Relaxed structures from a DFT study of Cl on O's site in amorphous Ga-Zn oxide (Ga:Zn = 1:2)

They can include metastable forms and reference structures, such as a clean host or a free molecule. Learned potentials proposed many of the starting structures, and made any amorphous part.

A periodic cell (ClGa24O83Zn48, charge -1), relaxed in HSE06:
156
Lattice="12.5606 0 0 0 12.5606 0 0 0 12.5606" pbc="T T T"
O 4.279 5.96 0.129
Zn 10.584 9.547 0.054
Zn 7.921 7.303 0.255
O 12.102 3.671 0.425
O 1.219 5.882 0.412
Zn 3.919 10.221 0.361
Zn 5.496 0.518 0.485
O 2.041 10.871 0.618
Ga 5.847 5.006 0.653
O 9.367 8.336 1.046
Zn 0.114 1.77 1.079
Ga 8.126 11.751 1.083
O 3.712 0.985 1.181
Zn 0.891 9.376 1.167
Ga 11.462 12.122 1.379
O 11.668 10.183 1.545
O 7.021 0.588 1.556
Ga 3.514 2.791 1.595
O 6.814 6.265 1.633
Zn 2.701 6.393 1.555
O 5.347 3.655 1.749
Zn 12.489 5.042 1.777
O 7.207 10.318 1.78
O 3.697 7.966 1.889
O 9.672 12.121 1.948
Zn 2.6 12.147 1.995
O 1.612 2.819 2.061
Zn 5.583 7.753 2.082
Zn 10.197 7.276 2.331
O 4.134 10.7 2.27
Cl 11.003 2.541 2.935
Ga 5.814 10.518 2.935
O 1.676 5.522 3.026
O 11.524 6.197 3.029
O 1.081 8.755 3.014
Zn 8.278 9.276 2.968
Zn 2.988 9.209 3.244
Zn 6.934 0.818 3.485
O 3.697 3.229 3.527
Zn 7.61 6.065 3.488
Zn 11.975 9.86 3.459
Ga 1.975 3.807 3.619
Ga 5.422 3.822 3.618
O 8.852 4.652 3.667
O 8.81 7.595 3.703
O 6.034 8.809 3.662
O 11.81 11.812 3.76
Zn 0.611 7.062 3.914
Zn 9.838 12.078 3.935
O 2.265 12.418 3.86
Zn 8.56 2.934 4.128
O 6.011 11.816 4.195
O 6.382 2.471 4.367
O 5.973 5.41 4.366
O 8.759 10.512 4.418
O 8.737 1.099 4.566
Zn 10.315 5.47 4.627
Zn 3.899 11.803 4.732
Ga 0.714 12.178 4.799
Zn 12.059 2.533 4.888
O 3.487 9.864 4.997
O 11.356 9.077 5.065
O 1.295 3.435 5.238
Zn 9.482 8.554 5.388
Zn 5.068 8.804 5.412
O 11.27 4.102 5.627
Zn 7.334 11.081 5.606
O 0.271 1.075 5.848
O 0.793 6.769 5.776
O 4.311 7.115 5.964
Zn 5.354 1.87 6.095
Ga 5.751 6.052 6.11
O 9.997 6.723 6.119
O 0.993 10.825 6.053
Zn 0.459 4.938 6.172
O 4.564 0.128 6.271
Zn 8.688 1.365 6.506
Ga 11.959 10.059 6.476
Zn 1.964 1.928 6.564
Zn 2.526 6.845 6.657
Zn 2.496 9.764 6.741
O 5.952 10.076 6.696
O 3.692 2.636 6.783
O 7.088 7.108 6.875
O 11.013 11.621 6.899
O 8.84 9.428 7.023
O 8.639 4.459 7.054
O 6.966 2.105 7.175
O 8.07 12.179 7.18
O 5.53 4.629 7.261
Zn 10.518 4.007 7.384
Zn 11.46 7.135 7.415
Ga 8.678 6.289 7.461
Ga 4.944 11.433 7.518
Ga 9.423 11.035 7.612
Zn 11.866 0.685 7.672
O 10.158 2.058 7.694
O 2.343 5.069 7.735
Zn 7.163 8.996 7.832
Ga 7.124 3.846 7.947
Ga 3.868 4.022 7.917
O 2.327 8.265 7.903
O 12.12 5.27 7.987
O 11.895 8.985 7.979
O 3.334 10.865 8.114
O 1.265 1.106 8.281
O 9.868 6.925 8.715
Zn 7.18 0.894 8.784
Zn 2.006 11.984 8.884
O 5.776 12.124 9.028
Ga 1.042 5.222 9.078
O 7.483 5.512 9.093
O 10.013 10.888 9.345
Zn 3.114 7.964 9.528
Ga 9.903 2 9.578
O 7.257 2.968 9.588
Zn 6.444 6.993 9.564
Ga 11.542 9.812 9.588
O 4.077 3.759 9.697
O 6.834 8.841 9.699
O 11.52 1.138 9.762
Zn 0.746 2.07 9.86
O 0.447 10.933 9.966
O 8.684 0.735 10.083
O 4.628 6.793 10.148
O 0.671 3.905 10.31
O 1.895 6.389 10.268
O 9.774 3.658 10.403
Ga 10.105 7.054 10.492
Ga 4.739 12.14 10.512
Zn 5.595 2.968 10.637
Ga 8.092 4.567 10.606
O 2.924 12.082 10.644
O 10.666 8.778 10.848
Ga 9.431 11.802 10.816
Zn 3.594 5.119 10.94
O 11.637 6.176 11.055
Zn 12.392 12.484 11.135
Zn 1.83 10.275 11.25
O 4.991 1.272 11.292
Zn 11.365 4.265 11.305
O 3.476 8.961 11.341
O 8.752 6.211 11.443
Zn 6.729 9.857 11.356
Ga 0.662 6.947 11.582
O 1.025 1.371 11.719
O 6.615 4.319 11.74
Zn 2.958 1.309 11.802
Ga 4.63 7.612 11.831
O 0.696 8.697 11.947
O 8.198 11.047 11.924
O 5.352 11.198 11.985
O 10.872 11.614 11.962
Zn 1.361 3.893 12.264
O 3.19 3.385 12.372
O 6.181 8.286 12.531

A periodic cell (Ga24O84Zn48), relaxed in r2SCAN:
156
Lattice="12.5606 0 0 0 12.5606 0 0 0 12.5606" pbc="T T T"
Zn 10.893 9.183 -0.001
O 4.348 5.962 0.149
Zn 7.958 7.39 0.252
Zn 5.351 0.373 0.483
O 2.112 10.694 0.549
O 11.999 3.722 0.612
Zn 3.998 10.143 0.602
Ga 5.884 5.003 0.693
O 1.411 6.107 0.703
Zn 1.321 4.21 0.804
O 0.151 0.229 0.909
Ga 8.093 11.532 0.97
O 9.489 8.259 1.083
O 3.683 0.959 1.233
Zn 1.082 9.146 1.248
Zn 12.072 1.936 1.344
O 6.999 0.369 1.359
Ga 3.585 2.748 1.354
Ga 11.366 11.589 1.53
Zn 2.172 12.345 1.625
O 6.874 6.26 1.652
Zn 3.032 6.503 1.697
O 3.88 8.281 1.662
O 11.762 9.773 1.663
O 7.208 10.115 1.769
O 5.075 3.811 1.869
O 9.613 11.962 1.926
Zn 5.778 7.916 2.031
Zn 11.162 4.483 2.236
O 2.083 3.186 2.355
Zn 10.424 7.262 2.385
O 4.285 10.885 2.507
Zn 8.473 9.16 2.842
O 11.213 2.583 2.931
O 11.733 6.154 3.138
O 1.297 8.616 3.083
Ga 5.993 10.567 3.088
Zn 7.204 0.828 3.227
O 9.412 4.705 3.228
Zn 3.15 9.241 3.264
O 7.244 2.706 3.425
O 2.611 5.766 3.441
Zn 7.87 5.926 3.395
O 11.79 11.624 3.542
Zn 9.236 2.808 3.619
Zn 12.17 9.561 3.573
O 2.099 12.367 3.559
Ga 5.804 3.742 3.679
O 8.949 7.51 3.7
O 6.037 8.814 3.763
Ga 2.666 3.994 3.943
Zn 0.949 6.804 3.857
Zn 9.863 11.88 4.007
O 6.467 11.915 4.229
O 9.079 1.031 4.449
O 8.845 10.292 4.402
Zn 3.739 11.77 4.4
Zn 12.249 2.676 4.526
O 4.267 3.172 4.483
O 6.386 5.316 4.498
Ga 0.66 12.146 4.611
Zn 10.445 5.569 4.739
O 11.367 8.952 5.136
O 3.448 9.861 5.052
O 1.451 3.47 5.225
Zn 9.45 8.542 5.415
O 0.211 1.111 5.548
Zn 5.017 8.782 5.46
O 11.304 4.018 5.587
Zn 7.409 10.861 5.639
O 0.795 6.708 5.779
O 0.939 10.862 5.947
O 4.353 0.066 5.989
Zn 8.01 1.234 5.956
Zn 4.811 1.94 6.032
O 4.365 7.052 5.976
Ga 5.798 5.981 6.139
Zn 0.498 4.87 6.199
O 9.941 6.73 6.178
Ga 11.944 10.055 6.446
O 6.639 2.315 6.543
Zn 1.784 1.903 6.562
Zn 2.552 6.813 6.616
O 10.87 11.59 6.638
O 5.877 10.125 6.708
Zn 2.436 9.8 6.754
O 8.682 9.566 7.007
O 8.704 4.333 7.071
O 7.063 7.005 7.119
Zn 11.677 0.695 7.175
O 3.431 2.377 7.334
O 8.058 12.339 7.279
Zn 10.588 3.852 7.387
O 5.454 4.62 7.383
Zn 11.524 7.112 7.37
Ga 4.79 11.528 7.398
Ga 8.706 6.152 7.551
Ga 9.394 11.125 7.634
Ga 7.095 3.68 7.788
O 2.393 5.097 7.822
O 2.315 8.25 7.857
Zn 7.051 9.01 7.865
O 12.141 5.252 7.963
O 11.928 9.002 7.957
O 0.856 0.914 8.115
Ga 3.833 3.976 8.079
O 3.218 10.951 8.142
O 10.771 2.113 8.249
O 9.941 6.813 8.731
Zn 7.258 0.689 8.899
Zn 1.871 12.041 8.899
O 5.615 12.189 8.957
Ga 1.021 5.147 9.109
O 7.505 5.291 9.173
O 7.206 2.592 9.268
Zn 6.363 6.811 9.338
O 10.203 11.013 9.294
Zn 0.226 2.071 9.441
Zn 3.113 7.825 9.448
Ga 11.624 9.801 9.575
O 6.674 8.697 9.666
O 4.083 3.637 9.89
Ga 10.004 1.922 9.968
O 4.602 6.635 10.103
O 0.523 10.903 10.132
O 0.669 3.711 10.204
O 8.783 0.606 10.251
O 2.777 0.302 10.442
O 1.875 6.277 10.35
Ga 10.232 6.962 10.489
Ga 4.565 12.325 10.468
Zn 5.871 2.947 10.596
O 9.745 3.62 10.665
O 10.665 8.73 10.719
O 11.594 1.392 10.841
Ga 8.225 4.692 10.765
Zn 3.161 2.125 10.933
Ga 9.488 11.599 10.898
Zn 3.445 5.09 11.062
O 11.707 6.049 11.146
O 3.392 8.806 11.2
Zn 6.533 9.839 11.202
O 5.111 1.354 11.33
Zn 11.569 4.093 11.299
Zn 1.795 9.924 11.282
O 8.835 6.29 11.501
Zn 12.42 12.319 11.452
Ga 0.719 6.807 11.734
Ga 4.665 7.573 11.734
O 6.747 4.225 11.831
O 8.102 10.859 11.807
O 5.102 11.154 11.846
O 0.504 8.581 12.045
O 10.872 11.261 12.099
O 2.88 3.462 12.316
O 6.198 8.272 12.472
